Relaxed structures from a DFT study of Sn on Si's site in free-standing monolayer WSi2N4

They can include metastable forms and reference structures, such as a clean host or a free molecule. Learned potentials proposed many of the starting structures, and made any amorphous part.

A slab (N144Si71SnW36, net moment 2 μB), relaxed in r2SCAN+rVV10:
252
Lattice="17.354 0 0 -8.677 15.029 0 0 0 23" pbc="T T F"
N 1.45 0.833 7.329
N 4.338 0.835 7.341
N 7.23 0.835 7.339
N 10.123 0.835 7.339
N 13.015 0.835 7.341
N 15.903 0.833 7.329
N 0 3.345 7.329
N 2.89 3.339 7.345
N 5.783 3.34 7.34
N 8.677 3.34 7.338
N 11.571 3.34 7.34
N 14.464 3.339 7.345
N -1.446 5.845 7.341
N 1.446 5.845 7.341
N 4.337 5.843 7.34
N 7.23 5.845 7.336
N 10.123 5.845 7.336
N 13.016 5.843 7.34
N -2.892 8.349 7.339
N 0 8.35 7.339
N 2.892 8.349 7.338
N 5.785 8.35 7.337
N 8.677 8.35 7.336
N 11.569 8.35 7.337
N -4.339 10.855 7.339
N -1.446 10.855 7.339
N 1.446 10.854 7.339
N 4.338 10.855 7.338
N 7.231 10.856 7.34
N 10.122 10.856 7.34
N -5.785 13.36 7.341
N -2.893 13.359 7.339
N 0 13.359 7.339
N 2.892 13.359 7.339
N 5.784 13.36 7.341
N 8.677 13.362 7.345
Si 0 1.67 7.811
Si 2.89 1.668 7.839
Si 5.783 1.669 7.832
Si 8.677 1.67 7.829
Si 11.571 1.669 7.832
Si 14.463 1.668 7.839
Si -1.444 4.174 7.839
Si 1.443 4.175 7.839
Si 4.335 4.173 7.836
Si 7.229 4.175 7.829
Si 10.124 4.174 7.829
Si 13.018 4.173 7.836
Si -2.891 6.679 7.832
Si 0 6.679 7.834
Si 2.891 6.679 7.832
Si 5.783 6.679 7.829
Si 8.677 6.68 7.827
Si 11.57 6.679 7.829
Si -4.339 9.185 7.829
Si -1.446 9.184 7.831
Si 1.446 9.184 7.831
Si 4.338 9.185 7.829
Si 7.231 9.186 7.829
Si 10.123 9.186 7.829
Si -5.785 11.691 7.833
Si -2.893 11.69 7.831
Si 0 11.689 7.831
Si 2.892 11.69 7.831
Si 5.785 11.691 7.832
Si 8.677 11.693 7.836
Si -7.23 14.197 7.839
Si -4.339 14.195 7.834
Si -1.447 14.194 7.831
Si 1.446 14.194 7.831
Si 4.339 14.195 7.834
Si 7.23 14.197 7.839
N 0 1.67 9.533
N 2.894 1.664 9.573
N 5.783 1.67 9.566
N 8.677 1.67 9.564
N 11.57 1.67 9.566
N 14.459 1.664 9.573
N -1.442 4.18 9.573
N 1.442 4.18 9.573
N 4.332 4.171 9.57
N 7.229 4.176 9.564
N 10.125 4.176 9.564
N 13.021 4.171 9.57
N -2.892 6.679 9.566
N 0 6.682 9.568
N 2.891 6.679 9.566
N 5.785 6.678 9.564
N 8.677 6.68 9.563
N 11.569 6.678 9.564
N -4.339 9.184 9.564
N -1.446 9.185 9.566
N 1.446 9.185 9.566
N 4.338 9.184 9.564
N 7.232 9.185 9.564
N 10.121 9.185 9.564
N -5.785 11.691 9.566
N -2.892 11.689 9.566
N 0 11.689 9.566
N 2.891 11.689 9.566
N 5.785 11.691 9.566
N 8.677 11.696 9.57
N -7.225 14.196 9.573
N -4.337 14.193 9.568
N -1.446 14.194 9.566
N 1.445 14.194 9.566
N 4.336 14.193 9.568
N 7.224 14.196 9.573
W 0 0.017 10.823
W 2.895 -0.001 10.822
W 5.785 0 10.815
W 8.677 0.002 10.813
W 11.569 0 10.815
W 14.459 -0.001 10.822
W -1.432 2.496 10.823
W 1.431 2.497 10.823
W 4.336 2.501 10.82
W 7.23 2.506 10.81
W 10.124 2.506 10.81
W 13.018 2.501 10.82
W -2.888 5.009 10.82
W 0 5.013 10.822
W 2.887 5.009 10.82
W 5.782 5.008 10.814
W 8.677 5.01 10.81
W 11.571 5.008 10.813
W -4.339 7.513 10.81
W -1.446 7.515 10.815
W 1.446 7.515 10.815
W 4.339 7.513 10.81
W 7.231 7.514 10.81
W 10.122 7.514 10.81
W -5.786 10.02 10.81
W -2.894 10.019 10.813
W 0 10.019 10.814
W 2.893 10.019 10.813
W 5.786 10.02 10.81
W 8.677 10.022 10.813
W -7.229 12.529 10.82
W -4.338 12.524 10.815
W -1.447 12.525 10.814
W 1.446 12.525 10.814
W 4.338 12.524 10.815
W 7.229 12.529 10.82
N 0 1.67 11.955
N 2.89 1.661 12.071
N 5.791 1.672 12.057
N 8.677 1.673 12.056
N 11.562 1.672 12.057
N 14.464 1.661 12.071
N -1.437 4.177 12.071
N 1.437 4.177 12.071
N 4.334 4.173 12.064
N 7.231 4.176 12.057
N 10.123 4.176 12.057
N 13.019 4.173 12.064
N -2.897 6.685 12.057
N 0 6.686 12.063
N 2.897 6.685 12.057
N 5.785 6.679 12.057
N 8.677 6.68 12.057
N 11.568 6.679 12.057
N -4.341 9.183 12.056
N -1.447 9.186 12.06
N 1.447 9.186 12.06
N 4.34 9.183 12.056
N 7.231 9.184 12.057
N 10.122 9.184 12.057
N -5.783 11.683 12.057
N -2.892 11.688 12.06
N 0 11.689 12.061
N 2.891 11.688 12.06
N 5.782 11.683 12.057
N 8.677 11.694 12.064
N -7.224 14.201 12.071
N -4.334 14.191 12.063
N -1.445 14.194 12.06
N 1.444 14.194 12.06
N 4.333 14.191 12.063
N 7.224 14.201 12.071
Si 2.859 1.65 13.828
Si 14.494 1.65 13.828
Si 5.785 1.669 13.797
Si 8.677 1.67 13.795
Si 11.568 1.669 13.797
Si -1.412 4.156 13.828
Si 1.412 4.157 13.828
Si 4.323 4.166 13.806
Si 7.227 4.174 13.796
Si 10.126 4.174 13.796
Si 13.03 4.166 13.806
Si -2.892 6.681 13.797
Si 0 6.672 13.809
Si 2.891 6.681 13.796
Si 5.782 6.677 13.796
Si 8.677 6.68 13.795
Si 11.571 6.677 13.796
Si -4.339 9.184 13.795
Si -1.446 9.183 13.8
Si 1.446 9.183 13.8
Si 4.338 9.185 13.795
Si 7.231 9.188 13.796
Si 10.122 9.188 13.796
Si -5.784 11.69 13.797
Si -2.894 11.69 13.8
Si 0 11.69 13.8
Si 2.893 11.69 13.8
Si 5.783 11.69 13.796
Si 8.677 11.706 13.805
Si -7.23 14.233 13.828
Si -4.345 14.198 13.809
Si -1.448 14.195 13.8
Si 1.447 14.195 13.8
Si 4.344 14.198 13.809
Si 7.229 14.233 13.828
N 4.362 0.838 14.278
N 7.236 0.836 14.284
N 10.117 0.836 14.284
N 12.992 0.838 14.278
N 2.887 3.337 14.296
N 5.785 3.342 14.283
N 8.677 3.342 14.282
N 11.568 3.342 14.283
N 14.466 3.337 14.296
N 4.34 5.845 14.283
N 7.231 5.845 14.283
N 10.122 5.845 14.283
N 13.013 5.845 14.283
N -1.461 5.864 14.278
N 1.46 5.864 14.278
N 5.786 8.349 14.282
N 8.677 8.348 14.283
N 11.567 8.349 14.282
N -2.897 8.354 14.284
N 0 8.354 14.288
N 2.896 8.354 14.284
N -4.337 10.849 14.284
N 4.336 10.849 14.284
N -1.446 10.855 14.287
N 1.446 10.855 14.287
N 7.232 10.853 14.283
N 10.122 10.853 14.283
N -5.776 13.338 14.278
N 5.775 13.338 14.278
N -2.889 13.357 14.288
N 0 13.359 14.287
N 2.888 13.357 14.288
N 8.677 13.365 14.296
N 1.554 0.773 14.42
N 15.799 0.773 14.42
N 0 3.465 14.419
Sn 0 1.67 15.671

A slab (N144Si71SnW36), relaxed in HSE06:
252
Lattice="17.3367 0 0 -8.6683 15.014 0 0 0 23" pbc="T T F"
N 1.45 0.831 7.337
N 7.222 0.835 7.346
N 10.114 0.835 7.346
N 15.887 0.831 7.337
N 0 3.342 7.337
N 5.776 3.337 7.35
N 8.668 3.337 7.344
N 11.56 3.337 7.35
N 4.333 5.836 7.35
N 7.223 5.839 7.342
N 10.113 5.839 7.342
N 13.004 5.836 7.35
N -2.89 8.34 7.345
N 0 8.34 7.345
N 2.889 8.34 7.345
N 5.779 8.341 7.344
N 8.668 8.342 7.342
N 11.557 8.341 7.344
N -4.336 10.844 7.345
N -1.445 10.843 7.342
N 1.445 10.843 7.342
N 4.335 10.844 7.345
N 7.225 10.846 7.349
N 10.111 10.846 7.349
N -2.89 13.346 7.345
N 0 13.346 7.342
N 2.89 13.346 7.345
N 4.333 0.835 7.353
N 13.003 0.835 7.353
N 2.886 3.335 7.356
N 14.45 3.335 7.356
N -1.445 5.838 7.353
N 1.444 5.838 7.353
N -5.78 13.347 7.353
N 5.78 13.347 7.353
N 8.668 13.35 7.356
Si 0 1.668 7.812
Si 2.888 1.666 7.849
Si 5.778 1.668 7.842
Si 8.668 1.669 7.837
Si 11.558 1.668 7.842
Si 14.449 1.666 7.849
Si -1.442 4.17 7.849
Si 1.442 4.17 7.849
Si 4.331 4.169 7.846
Si 7.223 4.171 7.838
Si 10.114 4.171 7.838
Si 13.005 4.169 7.846
Si -2.889 6.672 7.842
Si 0 6.674 7.843
Si 2.889 6.672 7.842
Si 5.779 6.672 7.837
Si 8.668 6.673 7.835
Si 11.558 6.672 7.837
Si -4.335 9.175 7.837
Si -1.445 9.175 7.837
Si 1.445 9.175 7.837
Si 4.335 9.175 7.837
Si 7.224 9.176 7.837
Si 10.112 9.176 7.837
Si -5.779 11.678 7.842
Si -2.889 11.678 7.838
Si 0 11.678 7.836
Si 2.889 11.678 7.837
Si 5.779 11.678 7.842
Si 8.668 11.681 7.846
Si -7.223 14.183 7.849
Si -4.334 14.18 7.843
Si -1.445 14.18 7.838
Si 1.445 14.18 7.838
Si 4.333 14.18 7.843
Si 7.223 14.183 7.849
N 0 1.668 9.535
N 2.891 1.662 9.586
N 5.779 1.667 9.576
N 8.668 1.668 9.569
N 11.558 1.667 9.576
N 14.445 1.662 9.586
N -1.44 4.176 9.586
N 1.44 4.176 9.586
N 4.326 4.166 9.581
N 7.222 4.171 9.57
N 10.115 4.171 9.57
N 13.01 4.166 9.581
N -2.888 6.674 9.576
N 0 6.679 9.577
N 2.888 6.674 9.576
N 5.778 6.671 9.57
N 8.668 6.673 9.569
N 11.558 6.671 9.57
N -4.334 9.176 9.569
N -1.444 9.178 9.57
N 1.444 9.178 9.57
N 4.333 9.176 9.569
N 7.225 9.176 9.57
N 10.112 9.176 9.57
N -5.778 11.679 9.576
N -2.887 11.677 9.57
N 0 11.678 9.57
N 2.887 11.677 9.57
N 5.777 11.679 9.576
N 8.668 11.686 9.581
N -7.217 14.182 9.586
N -4.329 14.177 9.577
N -1.443 14.178 9.571
N 1.443 14.178 9.571
N 4.329 14.177 9.577
N 7.217 14.182 9.586
W 0 0.022 10.823
W -1.426 2.492 10.823
W 1.426 2.492 10.823
W 4.334 2.493 10.82
W 7.226 2.503 10.809
W 10.111 2.503 10.809
W 13.002 2.493 10.82
W -2.882 5.009 10.82
W 0 5.017 10.822
W 2.882 5.009 10.82
W 5.774 5.002 10.813
W 8.668 5.005 10.81
W 11.563 5.002 10.813
W -4.336 7.509 10.809
W -1.445 7.513 10.814
W 1.445 7.513 10.814
W 4.336 7.509 10.809
W 7.224 7.507 10.81
W 10.113 7.507 10.81
W -5.778 10.007 10.809
W -2.888 10.01 10.811
W 0 10.012 10.812
W 2.888 10.01 10.811
W 5.778 10.007 10.809
W 8.668 10.015 10.813
W -7.216 12.516 10.82
W -4.329 12.509 10.814
W -1.443 12.511 10.812
W 1.443 12.511 10.812
W 4.329 12.509 10.814
W 7.216 12.516 10.82
W -5.769 15.008 10.822
W -2.884 15.011 10.814
W 0 15.012 10.811
W 2.884 15.011 10.814
W 5.768 15.008 10.822
N 0 1.668 11.927
N 5.788 1.668 12.046
N 8.668 1.67 12.049
N 11.549 1.668 12.046
N 7.224 4.171 12.049
N 10.113 4.171 12.049
N -2.894 6.681 12.046
N 2.894 6.681 12.046
N 5.779 6.673 12.049
N 8.668 6.673 12.049
N 11.557 6.673 12.049
N -4.336 9.175 12.049
N 4.335 9.175 12.049
N 7.224 9.175 12.049
N 10.113 9.175 12.049
N -5.774 11.67 12.046
N 5.774 11.67 12.046
N 2.888 1.657 12.058
N 14.449 1.657 12.058
N -1.434 4.175 12.058
N 1.434 4.175 12.058
N 4.329 4.168 12.054
N 13.008 4.167 12.053
N 0 6.685 12.053
N -1.445 9.179 12.053
N 1.445 9.179 12.053
N -2.886 11.675 12.053
N 0 11.678 12.053
N 2.886 11.675 12.053
N 8.668 11.684 12.053
N -7.215 14.187 12.058
N -4.324 14.174 12.053
N -1.441 14.178 12.053
N 1.441 14.178 12.053
N 4.324 14.174 12.053
N 7.214 14.187 12.058
Si 2.857 1.647 13.819
Si 14.479 1.647 13.819
Si 5.781 1.668 13.785
Si 8.668 1.669 13.785
Si 11.555 1.668 13.785
Si -1.411 4.153 13.819
Si 1.411 4.153 13.819
Si 4.32 4.162 13.795
Si 7.221 4.171 13.786
Si 10.115 4.171 13.786
Si 13.017 4.162 13.795
Si -2.89 6.675 13.785
Si 0 6.667 13.798
Si 2.89 6.675 13.785
Si 5.778 6.671 13.786
Si 8.668 6.673 13.786
Si 11.559 6.671 13.786
Si -4.335 9.175 13.785
Si -1.445 9.174 13.79
Si 1.445 9.174 13.79
Si 4.335 9.175 13.785
Si 7.225 9.177 13.786
Si 10.111 9.177 13.786
Si -5.777 11.676 13.785
Si -2.89 11.678 13.79
Si 0 11.678 13.79
Si 2.89 11.678 13.79
Si 5.777 11.676 13.785
Si 8.668 11.694 13.795
Si -7.222 14.218 13.819
Si -4.339 14.183 13.798
Si -1.446 14.18 13.79
Si 1.445 14.18 13.79
Si 4.339 14.183 13.798
Si 7.221 14.218 13.819
N 4.357 0.837 14.265
N 7.229 0.836 14.275
N 10.108 0.836 14.275
N 12.979 0.837 14.265
N 2.884 3.333 14.284
N 5.779 3.338 14.273
N 8.668 3.338 14.274
N 11.557 3.338 14.273
N 14.452 3.333 14.284
N 4.336 5.838 14.273
N 7.224 5.839 14.276
N 10.112 5.839 14.276
N 13.001 5.838 14.273
N -1.459 5.857 14.265
N 1.459 5.857 14.265
N -2.894 8.345 14.275
N 0 8.345 14.279
N 2.893 8.345 14.275
N 5.78 8.34 14.274
N 8.668 8.34 14.276
N 11.556 8.34 14.274
N -4.333 10.838 14.275
N -1.445 10.844 14.279
N 1.444 10.844 14.28
N 4.333 10.838 14.275
N 7.225 10.842 14.273
N 10.112 10.842 14.273
N -5.77 13.324 14.265
N -2.887 13.344 14.279
N 0 13.346 14.28
N 2.886 13.344 14.279
N 5.77 13.324 14.265
N 8.668 13.352 14.284
N 1.555 0.771 14.414
N 15.782 0.771 14.414
N 0 3.464 14.414
Sn 0 1.669 15.663

A slab (N144Si71SnW36), relaxed in HSE06:
252
Lattice="17.3367 0 0 -8.6683 15.014 0 0 0 23" pbc="T T F"
N 7.222 0.835 7.948
N 10.114 0.835 7.948
N 5.777 3.336 7.949
N 8.668 3.337 7.944
N 11.56 3.336 7.949
N 4.333 5.837 7.949
N 7.223 5.839 7.942
N 10.113 5.839 7.942
N 13.004 5.837 7.949
N -2.889 8.34 7.948
N 2.889 8.34 7.948
N 5.779 8.341 7.944
N 8.668 8.342 7.942
N 11.558 8.341 7.944
N -4.335 10.844 7.948
N -1.445 10.843 7.948
N 1.445 10.843 7.948
N 4.335 10.845 7.948
N 7.224 10.845 7.949
N 10.112 10.845 7.949
N 0 13.346 7.948
N 1.445 0.834 7.958
N 4.332 0.835 7.954
N 13.004 0.835 7.954
N 15.891 0.834 7.958
N 0 3.337 7.958
N 2.887 3.335 7.958
N 14.449 3.335 7.959
N -1.444 5.837 7.954
N 1.444 5.837 7.954
N 0 8.339 7.95
N -5.78 13.348 7.954
N -2.891 13.347 7.95
N 2.891 13.347 7.95
N 5.78 13.348 7.954
N 8.668 13.348 7.958
Si 0 1.668 8.449
Si 5.778 1.668 8.443
Si 8.668 1.668 8.438
Si 11.559 1.668 8.443
Si 4.333 4.17 8.446
Si 7.223 4.171 8.437
Si 10.113 4.171 8.437
Si 13.004 4.17 8.446
Si -2.889 6.672 8.443
Si 0 6.672 8.447
Si 2.889 6.672 8.443
Si 5.779 6.672 8.437
Si 8.668 6.673 8.435
Si 11.558 6.672 8.437
Si -4.334 9.175 8.438
Si -1.445 9.175 8.442
Si 1.445 9.175 8.442
Si 4.334 9.175 8.438
Si 7.224 9.176 8.437
Si 10.113 9.176 8.437
Si -5.78 11.679 8.443
Si -2.89 11.678 8.442
Si 0 11.678 8.441
Si 2.89 11.678 8.442
Si 5.779 11.679 8.443
Si 8.668 11.679 8.446
Si -4.335 14.181 8.447
Si -1.445 14.18 8.442
Si 1.445 14.18 8.442
Si 4.335 14.181 8.447
Si 2.889 1.668 8.453
Si 14.448 1.668 8.453
Si -1.444 4.17 8.453
Si 1.444 4.17 8.453
Si -7.224 14.181 8.453
Si 7.224 14.181 8.453
N 0 1.668 10.18
N 2.89 1.667 10.188
N 5.777 1.669 10.177
N 8.668 1.668 10.171
N 11.56 1.669 10.177
N 14.447 1.667 10.188
N -1.444 4.172 10.188
N 1.444 4.172 10.188
N 4.332 4.169 10.18
N 7.223 4.172 10.171
N 10.114 4.172 10.171
N 13.005 4.169 10.18
N -2.889 6.671 10.177
N 0 6.671 10.181
N 2.889 6.671 10.177
N 5.779 6.672 10.171
N 8.668 6.673 10.168
N 11.557 6.672 10.171
N -4.334 9.175 10.171
N -1.445 9.175 10.175
N 1.444 9.175 10.175
N 4.334 9.175 10.171
N 7.225 9.175 10.171
N 10.111 9.175 10.171
N -5.781 11.679 10.177
N -2.89 11.678 10.175
N 0 11.678 10.175
N 2.89 11.678 10.175
N 5.78 11.679 10.177
N 8.668 11.68 10.18
N -7.222 14.18 10.188
N -4.336 14.181 10.181
N -1.445 14.18 10.175
N 1.445 14.18 10.175
N 4.336 14.181 10.182
N 7.222 14.18 10.188
W 0 -0.001 11.427
W 2.891 -0.001 11.431
W 5.78 0 11.419
W 8.668 0.001 11.415
W 11.556 0 11.419
W 14.446 -0.001 11.432
W -1.446 2.503 11.427
W 1.445 2.503 11.427
W 4.335 2.503 11.426
W 7.225 2.504 11.412
W 10.112 2.504 11.412
W 13.002 2.502 11.426
W -2.89 5.005 11.426
W 0 5.006 11.432
W 2.89 5.005 11.426
W 5.779 5.005 11.415
W 8.668 5.006 11.412
W 11.557 5.005 11.416
W -1.446 7.508 11.419
W 1.446 7.508 11.419
W 4.336 7.507 11.412
W 7.224 7.506 11.411
W 10.112 7.506 11.411
W 13 7.507 11.412
W -2.89 10.009 11.415
W 0 10.01 11.417
W 2.89 10.009 11.415
W 5.78 10.007 11.412
W 8.668 10.009 11.415
W 11.557 10.007 11.412
W -7.223 12.511 11.426
W -4.334 12.51 11.419
W -1.445 12.512 11.417
W 1.444 12.512 11.417
W 4.334 12.51 11.419
W 7.223 12.511 11.426
N 0 1.668 12.623
N 2.89 1.664 12.683
N 5.789 1.671 12.658
N 8.668 1.671 12.654
N 11.547 1.671 12.658
N 14.447 1.664 12.684
N -1.442 4.173 12.683
N 1.441 4.173 12.683
N 4.337 4.173 12.664
N 7.226 4.172 12.655
N 10.111 4.172 12.655
N 12.999 4.172 12.664
N -2.897 6.68 12.657
N 0 6.68 12.666
N 2.897 6.68 12.657
N 5.781 6.674 12.655
N 8.668 6.673 12.654
N 11.555 6.674 12.655
N -4.337 9.174 12.654
N -1.446 9.177 12.659
N 1.446 9.177 12.659
N 4.337 9.174 12.654
N 7.224 9.173 12.655
N 10.112 9.173 12.655
N -5.776 11.667 12.657
N -2.889 11.675 12.659
N 0 11.678 12.659
N 2.888 11.676 12.659
N 5.776 11.667 12.657
N 8.668 11.674 12.664
N -7.22 14.182 12.683
N -4.328 14.177 12.666
N -1.443 14.18 12.659
N 1.442 14.18 12.66
N 4.328 14.177 12.666
N 7.22 14.182 12.683
Si 2.962 1.652 14.418
Si 5.811 1.67 14.389
Si 8.668 1.671 14.387
Si 11.526 1.67 14.389
Si 14.374 1.652 14.419
Si -1.468 4.241 14.419
Si 1.467 4.241 14.418
Si 4.34 4.174 14.397
Si 7.227 4.174 14.388
Si 10.11 4.174 14.388
Si 12.996 4.174 14.397
Si -2.907 6.7 14.389
Si 0 6.7 14.4
Si 2.907 6.7 14.389
Si 5.784 6.674 14.388
Si 8.668 6.673 14.387
Si 11.553 6.674 14.388
Si -4.336 9.174 14.386
Si -1.446 9.183 14.393
Si 1.446 9.183 14.393
Si 4.336 9.174 14.387
Si 7.225 9.171 14.388
Si 10.111 9.171 14.388
Si -5.764 11.649 14.389
Si 5.764 11.649 14.389
Si -2.884 11.673 14.393
Si 0 11.678 14.393
Si 2.883 11.673 14.393
Si 8.668 11.671 14.397
Si -7.173 14.125 14.418
Si 7.173 14.125 14.419
Si -4.311 14.167 14.4
Si -1.437 14.178 14.393
Si 1.437 14.178 14.393
Si 4.311 14.167 14.401
Sn 0 1.668 14.646
N 4.4 0.822 14.893
N 7.241 0.831 14.886
N 10.096 0.831 14.887
N 12.937 0.822 14.893
N 2.893 3.339 14.898
N 5.787 3.338 14.885
N 8.668 3.338 14.881
N 11.55 3.338 14.885
N 14.443 3.338 14.898
N 4.34 5.845 14.885
N 7.226 5.84 14.883
N 10.11 5.84 14.883
N 12.997 5.845 14.885
N -1.468 5.901 14.892
N 1.467 5.901 14.892
N 5.78 8.34 14.881
N 8.668 8.338 14.882
N 11.556 8.34 14.881
N -2.896 8.357 14.886
N 0 8.362 14.891
N 2.895 8.357 14.886
N -4.323 10.83 14.886
N -1.442 10.845 14.888
N 1.441 10.845 14.888
N 4.323 10.83 14.886
N 7.221 10.835 14.885
N 10.116 10.835 14.884
N -5.736 13.295 14.892
N -2.872 13.336 14.891
N 0 13.342 14.888
N 2.872 13.336 14.891
N 5.735 13.295 14.893
N 8.668 13.342 14.898
N 1.676 0.701 15.057
N 15.66 0.701 15.058
N 0 3.603 15.057

A slab (N144Si71SnW36, net moment 2 μB), relaxed in HSE06:
252
Lattice="17.3367 0 0 -8.6683 15.014 0 0 0 23" pbc="T T F"
N 1.449 0.832 7.332
N 4.334 0.834 7.344
N 7.223 0.834 7.342
N 10.113 0.834 7.343
N 13.002 0.834 7.345
N 15.887 0.832 7.333
N 0 3.342 7.332
N 2.887 3.335 7.349
N 5.777 3.337 7.344
N 8.668 3.337 7.341
N 11.559 3.336 7.344
N 14.449 3.335 7.349
N -1.445 5.839 7.344
N 1.444 5.839 7.344
N 4.333 5.837 7.344
N 7.223 5.839 7.34
N 10.113 5.839 7.34
N 13.003 5.837 7.344
N -2.889 8.341 7.342
N 0 8.341 7.342
N 2.889 8.341 7.342
N 5.779 8.341 7.341
N 8.668 8.341 7.339
N 11.557 8.341 7.341
N -4.335 10.844 7.342
N -1.445 10.844 7.342
N 1.445 10.844 7.342
N 4.334 10.844 7.342
N 7.224 10.845 7.344
N 10.112 10.845 7.344
N -5.779 13.346 7.344
N -2.889 13.346 7.343
N 0 13.346 7.342
N 2.889 13.346 7.343
N 5.778 13.346 7.344
N 8.668 13.349 7.349
Si 0 1.668 7.814
Si 2.888 1.666 7.842
Si 5.777 1.668 7.836
Si 8.668 1.668 7.833
Si 11.559 1.668 7.837
Si 14.449 1.666 7.842
Si -1.442 4.17 7.842
Si 1.442 4.17 7.842
Si 4.331 4.169 7.84
Si 7.222 4.17 7.833
Si 10.114 4.17 7.833
Si 13.006 4.169 7.84
Si -2.888 6.672 7.836
Si 0 6.672 7.838
Si 2.888 6.672 7.836
Si 5.778 6.672 7.833
Si 8.668 6.673 7.831
Si 11.559 6.672 7.833
Si -4.334 9.175 7.833
Si -1.445 9.175 7.834
Si 1.444 9.175 7.835
Si 4.334 9.175 7.833
Si 7.224 9.177 7.833
Si 10.113 9.177 7.833
Si -5.779 11.679 7.836
Si -2.89 11.678 7.834
Si 0 11.678 7.834
Si 2.89 11.678 7.835
Si 5.779 11.68 7.836
Si 8.668 11.681 7.84
Si -7.223 14.182 7.842
Si -4.335 14.18 7.838
Si -1.445 14.18 7.835
Si 1.445 14.18 7.835
Si 4.334 14.18 7.838
Si 7.222 14.183 7.843
N 0 1.668 9.536
N 2.892 1.662 9.576
N 5.777 1.668 9.57
N 8.668 1.669 9.567
N 11.559 1.668 9.57
N 14.445 1.661 9.576
N -1.44 4.176 9.576
N 1.44 4.176 9.576
N 4.328 4.167 9.574
N 7.222 4.172 9.567
N 10.115 4.172 9.567
N 13.009 4.167 9.574
N -2.889 6.672 9.57
N 0 6.675 9.571
N 2.888 6.672 9.57
N 5.779 6.671 9.567
N 8.668 6.673 9.566
N 11.558 6.671 9.567
N -4.335 9.175 9.567
N -1.445 9.176 9.569
N 1.444 9.176 9.569
N 4.334 9.175 9.567
N 7.225 9.176 9.567
N 10.111 9.176 9.567
N -5.78 11.679 9.57
N -2.889 11.677 9.569
N 0 11.678 9.57
N 2.889 11.677 9.569
N 5.779 11.679 9.57
N 8.668 11.685 9.574
N -7.217 14.181 9.576
N -4.332 14.179 9.571
N -1.444 14.18 9.569
N 1.444 14.18 9.57
N 4.332 14.179 9.572
N 7.216 14.181 9.576
W 0 0.016 10.816
W 5.779 0 10.809
W 8.668 0.002 10.807
W 11.557 0 10.81
W -1.431 2.494 10.816
W 1.431 2.495 10.816
W 4.331 2.499 10.815
W 7.223 2.504 10.805
W 10.114 2.503 10.805
W 13.006 2.498 10.815
W -2.885 5.004 10.815
W 0 5.008 10.817
W 2.884 5.004 10.815
W 5.776 5.003 10.808
W 8.668 5.005 10.805
W 11.56 5.003 10.808
W -4.335 7.506 10.804
W -1.445 7.508 10.809
W 1.445 7.507 10.809
W 4.335 7.506 10.804
W 7.224 7.507 10.805
W 10.112 7.507 10.805
W -5.781 10.01 10.804
W -2.891 10.009 10.807
W 0 10.009 10.808
W 2.891 10.009 10.807
W 5.78 10.01 10.805
W 8.668 10.012 10.808
W -7.222 12.516 10.815
W -4.334 12.511 10.809
W -1.445 12.512 10.808
W 1.445 12.512 10.809
W 4.334 12.512 10.81
W 7.222 12.517 10.815
W -5.776 15.012 10.817
W 5.776 15.012 10.818
N 0 1.668 11.938
N 5.786 1.67 12.043
N 8.668 1.671 12.042
N 11.551 1.67 12.044
N 4.33 4.168 12.05
N 7.224 4.172 12.043
N 10.113 4.172 12.043
N -2.895 6.678 12.043
N 0 6.679 12.049
N 2.894 6.678 12.043
N 5.78 6.673 12.042
N 8.668 6.673 12.042
N 11.557 6.673 12.043
N -4.337 9.174 12.042
N -1.446 9.177 12.046
N 1.445 9.177 12.046
N 4.336 9.174 12.042
N 7.224 9.175 12.042
N 10.112 9.174 12.042
N -5.777 11.671 12.043
N -2.889 11.676 12.046
N 0 11.678 12.046
N 2.889 11.676 12.046
N 5.777 11.671 12.043
N 8.668 11.682 12.049
N -4.328 14.177 12.049
N -1.443 14.18 12.046
N 1.443 14.18 12.046
N 2.887 1.659 12.058
N 14.45 1.658 12.059
N -1.435 4.173 12.058
N 1.434 4.173 12.058
N 13.006 4.168 12.05
N -7.216 14.188 12.058
N 4.328 14.177 12.05
N 7.216 14.187 12.058
Si 2.857 1.647 13.815
Si 14.479 1.646 13.816
Si 5.78 1.667 13.782
Si 8.668 1.669 13.781
Si 11.557 1.667 13.782
Si -1.41 4.152 13.816
Si 1.41 4.153 13.815
Si 4.319 4.162 13.79
Si 7.221 4.17 13.781
Si 10.116 4.17 13.781
Si 13.018 4.162 13.791
Si -2.889 6.674 13.782
Si 0 6.666 13.794
Si 2.889 6.675 13.781
Si 5.777 6.671 13.781
Si 8.668 6.673 13.78
Si 11.56 6.67 13.781
Si -4.335 9.175 13.78
Si -1.445 9.174 13.785
Si 1.444 9.174 13.785
Si 4.334 9.175 13.78
Si 7.225 9.178 13.781
Si 10.112 9.178 13.78
Si -5.777 11.677 13.781
Si -2.891 11.678 13.785
Si 0 11.678 13.785
Si 2.89 11.679 13.785
Si 5.777 11.678 13.782
Si 8.668 11.695 13.79
Si -7.221 14.219 13.816
Si -4.34 14.183 13.794
Si -1.446 14.181 13.785
Si 1.446 14.181 13.786
Si 4.34 14.184 13.795
Si 7.22 14.22 13.816
N 4.359 0.837 14.264
N 7.23 0.835 14.269
N 10.107 0.835 14.27
N 12.978 0.836 14.265
N 2.885 3.334 14.281
N 5.78 3.338 14.269
N 8.668 3.338 14.267
N 11.557 3.338 14.269
N 14.451 3.333 14.282
N 4.336 5.839 14.269
N 7.225 5.839 14.268
N 10.112 5.839 14.268
N 13 5.839 14.269
N -1.459 5.858 14.264
N 1.459 5.859 14.264
N -2.894 8.346 14.269
N 0 8.345 14.273
N 2.893 8.346 14.269
N 5.78 8.34 14.267
N 8.668 8.34 14.268
N 11.556 8.34 14.267
N -4.332 10.838 14.269
N -1.444 10.844 14.272
N 1.444 10.844 14.272
N 4.332 10.838 14.269
N 7.225 10.842 14.268
N 10.112 10.842 14.268
N -5.769 13.323 14.264
N -2.886 13.344 14.273
N 0 13.345 14.272
N 2.885 13.344 14.274
N 5.768 13.324 14.264
N 8.668 13.352 14.281
N 1.557 0.77 14.415
N 15.779 0.77 14.416
N 0 3.465 14.415
Sn 0.001 1.669 15.668
